Relaxed structures from a DFT study of an O vacancy holding one H in amorphous In-Ga-Zn oxide (In:Ga:Zn = 3:2:1)

They can include metastable forms and reference structures, such as a clean host or a free molecule. Learned potentials proposed many of the starting structures, and made any amorphous part.

A periodic cell (Ga24HIn36O101Zn12, charge +1), relaxed in r2SCAN:
174
Lattice="12.9878 0 0 0 12.9878 0 0 0 12.9878" pbc="T T T"
O 10.219 11.434 0.093
O 0.661 11.771 0.085
In 0.28 4.41 0.158
Ga 10.331 0.285 0.447
O 8.999 9.162 0.405
O 0.638 2.43 0.797
O 12.337 9.447 0.761
In 2.684 11.906 0.847
Ga 4.246 4.444 1.02
O 2.961 5.805 0.951
Ga 0.441 8.015 0.97
O 5.493 0.555 1.157
In 7.419 1.41 1.161
O 10.601 6.785 1.323
O 7.624 3.522 1.416
O 5.688 5.51 1.447
O 6.594 8.099 1.411
O 0.168 6.201 1.518
O 11.598 4.033 1.56
In 8.645 7.48 1.626
In 5.943 10.146 1.601
Ga 12.507 11.181 1.551
O 9.596 1.444 1.788
Zn 9.343 10.487 1.792
O 11.738 12.946 1.876
O 3.977 10.817 2.039
In 11.839 2.107 2.243
In 2.091 2.391 2.249
O 7.63 11.275 2.163
O 4.092 3.139 2.377
Ga 11.521 5.645 2.414
O 1.601 8.318 2.367
O 2.793 0.412 2.622
In 2.003 6.335 2.821
O 10.962 10.607 2.794
O 0.913 10.973 2.819
Ga 7.218 4.419 2.939
In 5.601 7.13 3.022
In 4.849 0.641 3.116
O 1.782 4.294 3.195
O 7.63 6.2 3.195
O 8.945 8.399 3.487
O 6.972 1.197 3.556
O 0.51 1.746 3.561
Zn 9.077 1.71 3.644
O 5.366 9.242 3.629
Zn 10.864 12.326 3.682
Ga 0.899 9.322 3.847
H 5.876 4.144 3.883
O 3.925 6.299 3.94
Ga 3.865 10.47 3.877
Zn 3.927 4.287 3.986
O 12.37 8.113 3.968
In 1.326 12.713 4.018
In 7.446 12.002 4.094
O 10.896 2.497 4.236
O 8.36 3.515 4.205
O 10.977 5.509 4.183
In 10.667 9.16 4.338
O 5.356 11.868 4.269
O 9.242 12.948 4.523
O 2.68 9.126 4.622
Ga 8.303 7.181 4.792
Ga 10.027 4.047 4.912
O 12.385 12.652 4.853
O 4.685 1.508 5.042
Zn 1.199 4.385 5.027
O 1.249 6.362 5.027
O 2.925 11.7 5.03
Zn 12.296 6.748 5.341
O 6.457 7.551 5.32
In 6.665 2.426 5.415
Ga 6.138 9.387 5.367
O 7.645 10.387 5.426
O 0.315 10.135 5.518
In 12.416 1.725 5.55
O 3 3.722 5.628
O 10.521 10.73 5.682
In 2.937 7.358 5.79
O 1.547 0.972 5.916
Ga 3.135 1.892 5.893
O 8.195 5.675 5.945
O 9.501 8.003 6.048
O 0.014 3.633 6.262
Ga 12.105 11.421 6.261
Zn 4.634 12.148 6.251
Zn 9.259 0.201 6.476
O 4.913 10.105 6.502
O 8.274 1.879 6.622
In 6.178 5.855 6.646
In 2.034 10.512 6.607
O 5.762 3.785 6.731
O 10.263 3.814 6.761
O 11.134 0.557 6.883
O 4.094 6.137 6.987
In 9.056 9.855 6.97
O 11.531 6.306 7.055
Ga 11.88 4.54 7.383
O 2.546 8.682 7.408
O 5.875 0.038 7.483
In 9.439 6.257 7.528
In 3.707 4.166 7.622
O 3.361 1.89 7.743
O 0.248 11.677 7.731
O 8.809 11.857 7.819
O 3.097 11.917 7.865
In 1.638 0.441 8.017
Ga 8.911 2.931 8.008
Zn 4.364 9.586 8.233
O 0.041 1.759 8.381
O 7.405 9.534 8.376
O 10.689 9.982 8.394
Ga 11.375 0.915 8.646
O 8.58 4.626 8.652
O 6.251 6.234 8.725
In 6.806 11.599 8.684
In 5.245 1.597 8.765
O 2.088 4.165 9.028
O 7.245 2.321 9.211
O 12.143 4.395 9.2
O 9.399 7.507 9.177
Zn 1.826 8.416 9.22
O 10.095 2.078 9.318
Ga 0.583 3.213 9.364
O 4.764 3.658 9.438
O 0.221 7.401 9.395
Ga 9.775 11.343 9.412
In 11.394 8.374 9.515
Ga 0.003 11.352 9.645
In 6.777 4.388 9.69
O 3.896 8.43 9.715
O 5.072 10.836 9.672
O 11.3 12.404 9.703
Ga 5.101 7.072 9.84
Ga 8.052 8.585 9.832
O 1.639 10.286 9.809
In 3.196 11.906 10.159
O 1.176 12.864 10.162
O 8.106 12.337 10.261
O 4.436 0.642 10.42
Zn 12.957 5.886 10.494
O 9.128 9.961 10.685
In 3.183 4.266 10.824
O 6.533 8.026 10.834
O 12.239 10.042 10.796
In 8.104 1.411 10.913
O 4.036 6.133 11.047
O 0.269 2.755 11.105
In 11.034 3.026 11.133
In 4.836 9.62 11.447
O 11.014 7.599 11.507
O 9.026 3.235 11.635
O 6.493 4.994 11.648
O 1.478 5.357 11.685
Zn 1.201 9.995 11.788
O 11.578 4.972 11.862
O 3.168 10.825 12.017
In 0.625 0.868 12.143
O 6.611 2.203 12.211
In 8.166 11.23 12.185
O 11.428 1.259 12.304
In 10.803 9.521 12.308
In 4.636 1.426 12.377
Ga 2.903 6.933 12.416
O 1.465 8.112 12.409
Ga 10.359 6.226 12.514
O 3.816 3.384 12.567
O 6.249 10.649 12.595
O 8.508 0.296 12.71
Ga 7.79 4.154 12.668
In 6.165 6.813 12.695
O 2.688 0.701 12.756
O 4.416 8.042 12.775
O 8.537 5.977 12.916

A periodic cell (Ga24HIn36O101Zn12, charge +1), relaxed in HSE06:
174
Lattice="12.9878 0 0 0 12.9878 0 0 0 12.9878" pbc="T T T"
In 0.256 4.389 0.124
O 10.164 11.434 0.085
O 0.686 11.781 0.124
O 9.034 9.121 0.43
Ga 10.305 0.277 0.457
O 0.667 2.43 0.79
O 12.349 9.453 0.755
In 2.716 11.926 0.833
O 2.95 5.829 0.938
Ga 4.237 4.47 1.001
Ga 0.44 8.007 0.972
In 7.418 1.435 1.149
O 5.495 0.609 1.172
O 10.577 6.72 1.324
O 7.614 3.54 1.413
O 5.669 5.546 1.399
O 6.613 8.099 1.423
O 11.617 3.986 1.542
O 0.158 6.188 1.497
In 8.654 7.462 1.644
In 5.955 10.13 1.6
Ga 12.519 11.175 1.576
O 9.556 1.419 1.787
Zn 9.331 10.481 1.78
O 11.713 12.929 1.887
O 3.992 10.827 2.025
In 11.865 2.073 2.227
O 7.619 11.255 2.182
In 2.095 2.394 2.257
O 4.067 3.181 2.361
Ga 11.532 5.596 2.387
O 1.575 8.291 2.387
O 2.811 0.42 2.627
In 1.992 6.317 2.81
O 10.947 10.597 2.797
O 0.897 10.962 2.858
Ga 7.266 4.402 2.968
In 5.599 7.115 3
In 4.864 0.63 3.128
O 1.76 4.29 3.197
O 7.608 6.194 3.206
O 0.522 1.71 3.545
O 8.946 8.366 3.5
O 6.974 1.2 3.592
Zn 9.079 1.687 3.646
O 5.362 9.236 3.615
Zn 10.878 12.299 3.72
H 5.907 4.103 3.87
O 3.922 6.298 3.909
Ga 0.899 9.309 3.867
Ga 3.87 10.464 3.859
Zn 3.906 4.295 3.985
O 12.357 8.137 4.003
In 1.344 12.707 4.02
In 7.453 11.998 4.093
O 10.923 2.453 4.208
O 8.407 3.515 4.212
O 11.03 5.46 4.161
In 10.645 9.153 4.335
O 5.37 11.864 4.264
O 9.242 12.928 4.535
O 2.693 9.117 4.613
Ga 8.271 7.191 4.814
Ga 10.09 4.005 4.892
O 12.411 12.625 4.881
O 4.687 1.497 5.045
Zn 1.206 4.389 5.041
O 1.254 6.363 5.024
O 2.94 11.691 5.017
Zn 12.295 6.738 5.331
O 6.431 7.562 5.322
In 6.663 2.431 5.422
Ga 6.13 9.396 5.351
O 7.641 10.387 5.423
In 12.431 1.702 5.539
O 2.997 3.706 5.631
O 0.364 10.108 5.558
O 10.553 10.705 5.692
In 2.93 7.357 5.781
O 1.56 0.965 5.913
Ga 3.144 1.885 5.9
O 8.156 5.709 5.978
O 9.477 8.017 6.057
O 12.972 3.619 6.23
Zn 4.664 12.147 6.243
Ga 12.146 11.369 6.264
Zn 9.265 0.224 6.484
O 4.914 10.11 6.496
O 8.248 1.887 6.643
In 6.152 5.867 6.648
In 2.088 10.505 6.596
O 5.746 3.801 6.698
O 10.256 3.811 6.745
O 11.124 0.632 6.877
O 4.07 6.115 6.949
O 11.505 6.286 7.033
In 9.056 9.868 6.968
Ga 11.873 4.53 7.367
O 2.568 8.679 7.402
O 5.864 0.036 7.516
In 9.431 6.268 7.527
In 3.707 4.157 7.618
O 3.368 1.875 7.743
O 0.236 11.686 7.747
O 8.816 11.859 7.819
O 3.081 11.911 7.875
In 1.633 0.429 8.009
Ga 8.922 2.946 8.003
Zn 4.389 9.599 8.242
O 0.065 1.75 8.39
O 7.414 9.559 8.383
O 10.675 9.976 8.405
Ga 11.383 0.937 8.638
O 8.568 4.633 8.641
O 6.203 6.23 8.72
In 6.818 11.612 8.689
In 5.231 1.595 8.786
O 2.1 4.127 9.034
O 7.222 2.331 9.223
O 12.178 4.409 9.167
O 9.398 7.515 9.174
Zn 1.816 8.439 9.202
O 10.113 2.108 9.318
Ga 0.579 3.206 9.376
O 4.757 3.667 9.426
O 0.2 7.429 9.401
Ga 9.784 11.349 9.403
In 11.382 8.39 9.538
In 6.765 4.396 9.666
O 3.919 8.451 9.721
O 5.081 10.86 9.678
Ga 0 11.365 9.655
O 11.294 12.422 9.689
Ga 8.063 8.603 9.828
O 1.629 10.293 9.832
Ga 5.106 7.085 9.868
In 3.194 11.915 10.163
O 1.181 12.863 10.176
O 8.094 12.365 10.252
O 4.434 0.647 10.439
Zn 12.959 5.873 10.455
O 9.119 9.986 10.688
In 3.179 4.295 10.819
O 6.552 8.029 10.827
O 12.22 10.065 10.808
In 8.068 1.43 10.916
O 4.003 6.16 11.049
O 0.212 2.723 11.098
In 11.008 2.997 11.169
In 4.854 9.647 11.438
O 10.992 7.612 11.516
O 9.008 3.224 11.647
O 6.5 5.019 11.613
O 1.436 5.306 11.658
Zn 1.203 10.004 11.8
O 11.537 4.955 11.851
O 3.189 10.842 12.013
In 0.63 0.868 12.153
O 6.596 2.226 12.22
In 8.155 11.267 12.153
O 11.428 1.251 12.349
In 10.797 9.528 12.323
In 4.627 1.455 12.383
Ga 2.953 6.987 12.443
O 1.49 8.12 12.431
O 3.824 3.409 12.546
Ga 10.338 6.225 12.501
O 6.276 10.635 12.601
O 8.487 0.315 12.694
Ga 7.763 4.159 12.657
In 6.217 6.833 12.692
O 2.695 0.71 12.754
O 4.47 8.068 12.758
O 8.512 5.989 12.91

A periodic cell (Ga24HIn36O101Zn12, charge -1), relaxed in r2SCAN:
174
Lattice="12.9878 0 0 0 12.9878 0 0 0 12.9878" pbc="T T T"
O 0.629 11.828 0.098
In 0.344 4.454 0.222
O 10.229 11.426 0.175
O 8.977 9.163 0.447
Ga 10.317 0.271 0.516
O 12.373 9.459 0.743
O 0.752 2.421 0.776
O 2.864 5.65 0.752
Ga 0.463 8.007 0.946
In 2.643 11.794 0.907
Ga 4.246 4.426 0.994
O 5.514 0.603 1.198
In 7.455 1.439 1.249
O 5.749 5.414 1.328
O 7.727 3.552 1.418
O 10.5 6.709 1.361
O 6.497 8.065 1.384
O 11.642 4.031 1.547
O 0.148 6.251 1.482
In 8.543 7.46 1.644
In 5.978 10.103 1.625
Ga 12.492 11.196 1.551
O 9.616 1.443 1.85
Zn 9.362 10.412 1.882
O 11.755 12.966 1.933
O 4.055 10.856 2.124
O 7.652 11.246 2.206
In 11.839 2.132 2.277
O 1.646 8.35 2.305
In 2.076 2.532 2.364
Ga 11.566 5.652 2.419
O 2.772 0.48 2.536
O 4.011 3.344 2.507
In 2.271 6.382 2.748
O 0.984 10.998 2.741
O 11.017 10.609 2.824
Ga 7.204 4.514 2.865
In 5.205 7.092 2.884
In 4.821 0.537 3.13
O 1.476 4.44 3.071
O 7.483 6.299 3.251
O 6.983 1.17 3.533
O 9.042 8.436 3.462
O 0.517 1.791 3.593
Zn 9.136 1.767 3.708
O 5.439 9.195 3.749
Zn 10.854 12.334 3.706
H 5.942 4.024 3.823
Ga 0.957 9.314 3.801
O 12.446 8.101 3.945
Ga 3.939 10.422 3.952
In 1.321 12.739 3.974
In 7.47 12.027 4.117
O 8.334 3.54 4.165
Zn 4.196 4.413 4.189
O 11.031 5.534 4.189
O 10.898 2.598 4.269
In 10.778 9.169 4.398
O 5.385 11.87 4.351
O 9.257 0.005 4.556
O 2.694 9.106 4.648
Ga 8.39 7.257 4.773
O 12.392 12.72 4.834
O 2.927 11.721 4.949
O 4.697 1.557 4.971
Ga 9.925 4.189 4.976
Zn 1.204 4.439 4.958
O 4.662 6.183 5.022
O 1.37 6.394 5.062
In 6.682 2.46 5.339
Zn 12.395 6.721 5.31
O 0.273 10.22 5.408
Ga 6.204 9.401 5.483
O 7.66 10.495 5.512
In 12.405 1.775 5.576
O 2.983 3.712 5.593
O 10.529 10.785 5.683
Ga 3.14 1.871 5.835
O 8.469 5.632 5.785
O 6.888 7.746 5.801
O 1.563 0.951 5.91
In 2.997 7.331 5.951
O 9.663 8.072 6.036
O 0.097 3.649 6.27
Ga 12.089 11.524 6.268
Zn 4.651 12.114 6.307
Zn 9.223 0.233 6.514
In 6.241 5.869 6.479
O 4.882 10.079 6.53
In 1.998 10.526 6.497
O 8.25 1.924 6.621
O 5.745 3.831 6.662
O 10.323 3.739 6.785
O 11.135 0.494 6.881
O 11.586 6.289 7.025
In 9.086 9.893 6.992
Ga 11.918 4.529 7.365
O 2.447 8.746 7.407
O 5.935 0.015 7.501
In 9.5 6.343 7.485
In 3.662 4.071 7.62
O 3.453 1.806 7.672
O 3.557 6.151 7.669
O 0.276 11.664 7.723
O 3.142 11.832 7.779
O 8.845 11.911 7.89
In 1.723 0.388 8.019
Ga 8.926 2.965 8.025
O 0.05 1.689 8.306
Zn 4.171 9.87 8.309
O 7.484 9.616 8.444
O 10.728 10.014 8.412
O 8.545 4.708 8.545
Ga 11.377 0.906 8.639
O 6.118 6.296 8.575
In 5.336 1.604 8.736
In 6.813 11.607 8.767
O 2.112 3.853 9.065
O 7.303 2.386 9.228
O 12.175 4.383 9.179
Ga 4.439 6.806 9.192
O 9.42 7.551 9.158
Zn 1.77 8.47 9.216
O 10.124 2.092 9.318
Ga 0.52 3.109 9.362
O 4.792 3.616 9.399
O 0.198 7.407 9.422
Ga 9.814 11.361 9.447
In 6.737 4.511 9.579
In 11.392 8.404 9.56
O 3.855 8.471 9.658
Ga 0.042 11.363 9.652
O 11.343 12.422 9.739
O 1.674 10.338 9.841
O 5.028 10.92 9.783
Ga 8.089 8.626 9.885
O 1.22 12.895 10.143
O 8.088 12.364 10.332
O 4.572 0.678 10.422
Zn 12.917 5.841 10.465
In 3.204 12.019 10.525
O 9.211 10.024 10.732
In 3.165 4.106 10.83
O 3.843 6.044 10.774
O 12.27 10.049 10.822
In 8.101 1.427 10.951
O 6.719 8.193 10.993
O 0.187 2.642 11.083
In 11.032 3.002 11.222
In 4.917 9.472 11.386
O 10.961 7.607 11.541
O 9.027 3.239 11.638
O 6.449 4.959 11.562
O 1.419 5.235 11.59
Zn 1.222 9.887 11.758
O 11.565 4.972 11.879
O 3.158 10.614 12.137
In 0.627 0.854 12.195
Ga 2.86 6.823 12.241
In 8.146 11.215 12.249
O 6.651 2.248 12.284
O 1.424 8.008 12.341
In 10.794 9.53 12.342
O 11.414 1.255 12.402
In 4.702 1.38 12.402
O 2.798 0.404 12.49
Ga 10.32 6.207 12.538
In 6.229 6.812 12.549
O 3.804 3.27 12.599
Ga 7.707 4.112 12.632
O 4.386 7.861 12.645
O 6.196 10.685 12.622
O 8.496 0.292 12.775
O 8.472 5.975 12.875

A periodic cell (Ga24HIn36O101Zn12, charge -1), relaxed in HSE06:
174
Lattice="12.9878 0 0 0 12.9878 0 0 0 12.9878" pbc="T T T"
In 0.322 4.449 0.205
O 10.165 11.431 0.152
O 0.645 11.896 0.181
Ga 10.277 0.266 0.535
O 9.019 9.119 0.461
O 2.846 5.668 0.723
O 12.39 9.478 0.729
O 0.792 2.436 0.761
Ga 0.451 7.999 0.949
In 2.668 11.817 0.878
Ga 4.24 4.451 0.974
O 5.519 0.655 1.219
In 7.449 1.48 1.244
O 5.715 5.472 1.224
O 7.698 3.585 1.436
O 0.117 6.238 1.444
O 10.471 6.649 1.376
O 6.511 8.075 1.384
O 11.668 3.985 1.555
In 5.985 10.099 1.619
Ga 12.502 11.191 1.59
In 8.54 7.445 1.651
O 9.57 1.438 1.85
Zn 9.344 10.418 1.851
O 11.702 12.939 1.968
O 4.05 10.852 2.083
In 11.864 2.082 2.246
O 7.639 11.237 2.218
O 1.608 8.31 2.328
In 2.085 2.547 2.365
Ga 11.575 5.614 2.402
O 2.795 0.494 2.534
O 4.011 3.378 2.496
In 2.317 6.38 2.733
In 5.228 7.066 2.842
O 10.989 10.586 2.823
O 0.954 10.971 2.796
Ga 7.301 4.483 2.956
In 4.832 0.56 3.141
O 1.505 4.455 3.073
O 7.447 6.286 3.251
O 9.003 8.398 3.475
O 6.998 1.201 3.575
O 0.534 1.756 3.564
Zn 9.13 1.725 3.71
O 5.427 9.221 3.716
H 5.986 3.981 3.833
Ga 0.947 9.287 3.827
Zn 10.87 12.286 3.767
Ga 3.925 10.419 3.904
O 12.413 8.116 3.973
In 1.345 12.735 3.96
In 7.469 12.036 4.106
O 10.945 2.504 4.246
O 8.427 3.55 4.2
Zn 4.192 4.41 4.2
O 11.083 5.478 4.179
O 5.394 11.888 4.326
In 10.721 9.142 4.379
O 2.707 9.095 4.633
O 9.254 12.964 4.572
Ga 8.309 7.278 4.809
Ga 10.079 4.077 4.928
O 2.939 11.714 4.911
O 12.436 12.669 4.867
O 4.7 1.561 4.978
Zn 1.217 4.449 4.963
O 4.64 6.165 5.045
O 1.36 6.398 5.086
Zn 12.396 6.733 5.324
In 6.685 2.464 5.377
Ga 6.179 9.453 5.452
O 0.327 10.152 5.474
O 7.656 10.521 5.511
In 12.45 1.728 5.576
O 2.978 3.706 5.613
O 10.565 10.752 5.684
O 6.795 7.793 5.78
O 1.584 0.947 5.9
Ga 3.152 1.875 5.851
O 8.316 5.696 5.859
In 3 7.304 5.944
O 9.614 8.08 6.039
O 0.05 3.642 6.217
Ga 12.149 11.432 6.265
Zn 4.676 12.135 6.299
Zn 9.241 0.248 6.525
In 6.216 5.885 6.481
O 4.877 10.124 6.523
In 2.081 10.507 6.463
O 8.246 1.932 6.645
O 5.727 3.831 6.662
O 10.307 3.781 6.766
O 11.13 0.574 6.873
O 11.551 6.288 7.016
In 9.082 9.905 6.984
Ga 11.919 4.535 7.348
O 2.496 8.732 7.384
O 5.935 0.029 7.529
In 9.473 6.331 7.478
In 3.664 4.063 7.635
O 3.461 1.791 7.68
O 3.512 6.131 7.69
O 0.266 11.676 7.739
O 3.135 11.839 7.751
O 8.867 11.912 7.9
In 1.72 0.37 8.008
Ga 8.936 2.974 8.036
O 0.079 1.679 8.305
Zn 4.196 9.874 8.311
O 7.496 9.647 8.446
O 10.731 9.996 8.406
Ga 11.393 0.925 8.632
O 8.558 4.702 8.573
O 6.081 6.281 8.567
In 5.325 1.608 8.759
In 6.826 11.627 8.77
O 2.131 3.791 9.085
O 12.221 4.394 9.14
O 9.417 7.56 9.146
O 7.289 2.393 9.237
Ga 4.413 6.801 9.189
Zn 1.758 8.469 9.159
O 10.152 2.121 9.318
Ga 0.519 3.096 9.373
O 4.79 3.622 9.405
O 0.179 7.422 9.426
Ga 9.851 11.351 9.425
In 6.733 4.514 9.562
In 11.38 8.402 9.57
O 3.877 8.476 9.649
Ga 0.051 11.365 9.65
O 11.348 12.436 9.727
O 1.665 10.32 9.82
O 5.029 10.941 9.78
Ga 8.103 8.646 9.875
O 1.244 12.878 10.148
O 8.04 12.406 10.333
O 4.594 0.682 10.448
Zn 12.921 5.825 10.437
In 3.216 12.041 10.531
O 9.21 10.06 10.723
In 3.156 4.125 10.836
O 3.801 6.063 10.778
O 12.264 10.062 10.825
In 8.046 1.45 10.967
O 6.737 8.219 10.986
O 0.114 2.578 11.06
In 10.999 2.972 11.268
In 4.938 9.494 11.364
O 6.479 4.991 11.525
O 10.95 7.621 11.549
O 1.376 5.162 11.565
O 9.005 3.222 11.671
Zn 1.248 9.839 11.71
O 11.527 4.954 11.875
O 3.152 10.631 12.112
In 0.631 0.861 12.215
In 8.129 11.262 12.207
O 6.629 2.281 12.305
Ga 2.904 6.869 12.261
In 10.794 9.543 12.348
In 4.696 1.408 12.416
O 1.436 7.997 12.357
O 2.812 0.417 12.482
O 11.415 1.271 12.494
Ga 10.312 6.212 12.535
In 6.248 6.835 12.528
O 3.803 3.288 12.587
Ga 7.691 4.144 12.642
O 4.418 7.902 12.622
O 6.216 10.68 12.623
O 8.468 0.318 12.771
O 8.466 5.989 12.87

A periodic cell (Ga24In36O102Zn12), relaxed in r2SCAN:
174
Lattice="12.9878 0 0 0 12.9878 0 0 0 12.9878" pbc="T T T"
O 0.611 11.95 0.133
In 0.305 4.45 0.242
O 10.662 11.498 0.345
O 8.971 9.389 0.411
Ga 10.363 0.349 0.544
O 0.747 2.453 0.809
O 12.378 9.457 0.754
O 2.903 5.765 0.899
Ga 0.461 8.027 0.943
In 2.596 11.821 0.891
Ga 4.263 4.491 1.055
O 5.512 0.576 1.195
In 7.448 1.389 1.252
O 10.545 6.808 1.335
O 5.663 5.601 1.446
O 6.57 8.157 1.385
O 7.516 3.556 1.482
O 0.138 6.249 1.52
Ga 12.37 11.272 1.47
O 11.618 4.061 1.601
In 8.629 7.613 1.606
In 5.938 10.188 1.623
O 9.508 1.456 1.832
Zn 9.37 10.641 1.85
O 11.76 0.131 2.051
O 3.983 10.839 2.074
O 7.614 11.326 2.221
In 2.142 2.485 2.333
O 1.633 8.339 2.328
In 11.946 2.195 2.366
Ga 11.516 5.705 2.432
O 2.784 0.45 2.516
O 4.098 3.247 2.451
O 0.882 11.017 2.717
In 2.019 6.359 2.814
O 10.976 10.675 2.874
Ga 7.332 4.483 3.035
In 5.618 7.124 3.021
In 4.827 0.605 3.139
O 1.602 4.361 3.142
O 7.699 6.289 3.153
O 8.975 8.48 3.495
O 6.952 1.201 3.607
Zn 9.128 1.723 3.711
O 0.622 1.819 3.665
O 5.37 9.225 3.66
Ga 0.864 9.367 3.759
Zn 10.871 12.398 3.758
O 12.363 8.115 3.922
Ga 3.865 10.453 3.895
O 3.883 6.385 4
In 1.294 12.74 3.95
Zn 4.1 4.34 4.104
O 8.516 3.53 4.157
O 11.034 5.53 4.211
In 7.433 12.02 4.172
O 10.985 2.505 4.316
O 5.346 11.864 4.307
O 6.021 4.39 4.397
In 10.705 9.211 4.384
O 2.623 9.152 4.605
O 9.226 12.975 4.595
Ga 8.337 7.221 4.776
O 2.879 11.728 4.924
O 12.405 12.714 4.899
O 4.643 1.513 5.036
Ga 10.09 4.076 4.966
Zn 1.194 4.394 5.009
O 1.243 6.368 5.036
Zn 12.316 6.776 5.34
O 6.474 7.5 5.348
In 6.611 2.514 5.384
Ga 6.112 9.338 5.423
O 0.222 10.183 5.421
O 7.592 10.389 5.497
In 12.471 1.74 5.68
O 3.002 3.75 5.653
O 10.494 10.777 5.721
In 2.91 7.364 5.8
Ga 3.11 1.897 5.901
O 8.323 5.668 5.894
O 1.559 0.943 5.972
O 9.494 8.055 6.067
Zn 4.625 12.136 6.247
O 0.073 3.67 6.333
Ga 12.076 11.483 6.29
Zn 9.212 0.287 6.542
In 6.256 5.655 6.499
O 4.814 10.037 6.472
In 1.982 10.482 6.463
O 8.231 1.968 6.637
O 10.313 3.792 6.811
O 11.116 0.525 6.927
O 5.744 3.656 7.01
In 9.046 9.906 7.009
O 11.537 6.338 7.066
O 3.999 6.181 7.272
O 2.324 8.64 7.324
Ga 11.9 4.581 7.414
O 5.902 0.023 7.479
In 9.443 6.322 7.534
In 3.668 4.082 7.681
O 0.268 11.653 7.731
O 3.147 11.787 7.716
O 3.399 1.828 7.753
O 8.825 11.919 7.884
In 1.737 0.343 8.044
Ga 8.903 2.969 8.06
O 0.069 1.689 8.342
Zn 4.156 9.988 8.289
O 10.713 10.005 8.414
O 7.449 9.621 8.457
O 8.578 4.691 8.65
O 6.24 6.289 8.607
Ga 11.387 0.915 8.681
In 5.36 1.659 8.709
In 6.789 11.638 8.755
O 2.073 4.056 9.056
Ga 4.544 6.852 9.08
O 12.164 4.384 9.226
O 9.413 7.562 9.183
Zn 1.777 8.452 9.161
O 7.316 2.387 9.286
Ga 0.556 3.137 9.344
O 10.122 2.096 9.357
O 0.207 7.393 9.442
Ga 9.82 11.376 9.427
O 4.764 3.64 9.504
O 3.912 8.5 9.516
In 11.397 8.39 9.551
Ga 0.068 11.348 9.646
In 6.742 4.495 9.663
O 1.702 10.312 9.779
O 5.016 10.967 9.803
O 11.35 12.415 9.756
Ga 8.089 8.636 9.891
O 1.241 12.875 10.149
O 8.044 12.378 10.315
O 4.611 0.732 10.426
Zn 12.983 5.844 10.498
O 3.753 6.128 10.618
In 3.241 12.093 10.593
O 9.222 10.074 10.733
O 12.313 10.037 10.808
In 3.178 4.161 10.851
In 8.154 1.413 10.982
O 6.746 8.238 11.041
O 0.253 2.703 11.09
In 11.044 3.059 11.189
In 4.877 9.461 11.343
O 10.921 7.669 11.545
O 9.047 3.245 11.717
O 6.431 4.961 11.659
O 1.471 5.269 11.69
Zn 1.269 9.816 11.671
O 11.589 5.014 11.899
O 3.11 10.616 12.12
In 0.62 0.897 12.189
In 8.026 11.171 12.171
O 6.709 2.204 12.313
Ga 2.856 6.81 12.261
O 1.419 7.989 12.345
In 10.834 9.613 12.325
O 11.421 1.329 12.386
In 4.721 1.441 12.413
O 2.82 0.449 12.476
Ga 10.323 6.248 12.521
O 3.84 3.357 12.632
In 6.251 6.847 12.6
O 4.389 7.849 12.595
O 6.091 10.708 12.608
Ga 7.721 4.116 12.708
O 8.572 0.147 12.774
O 8.491 6.007 12.907
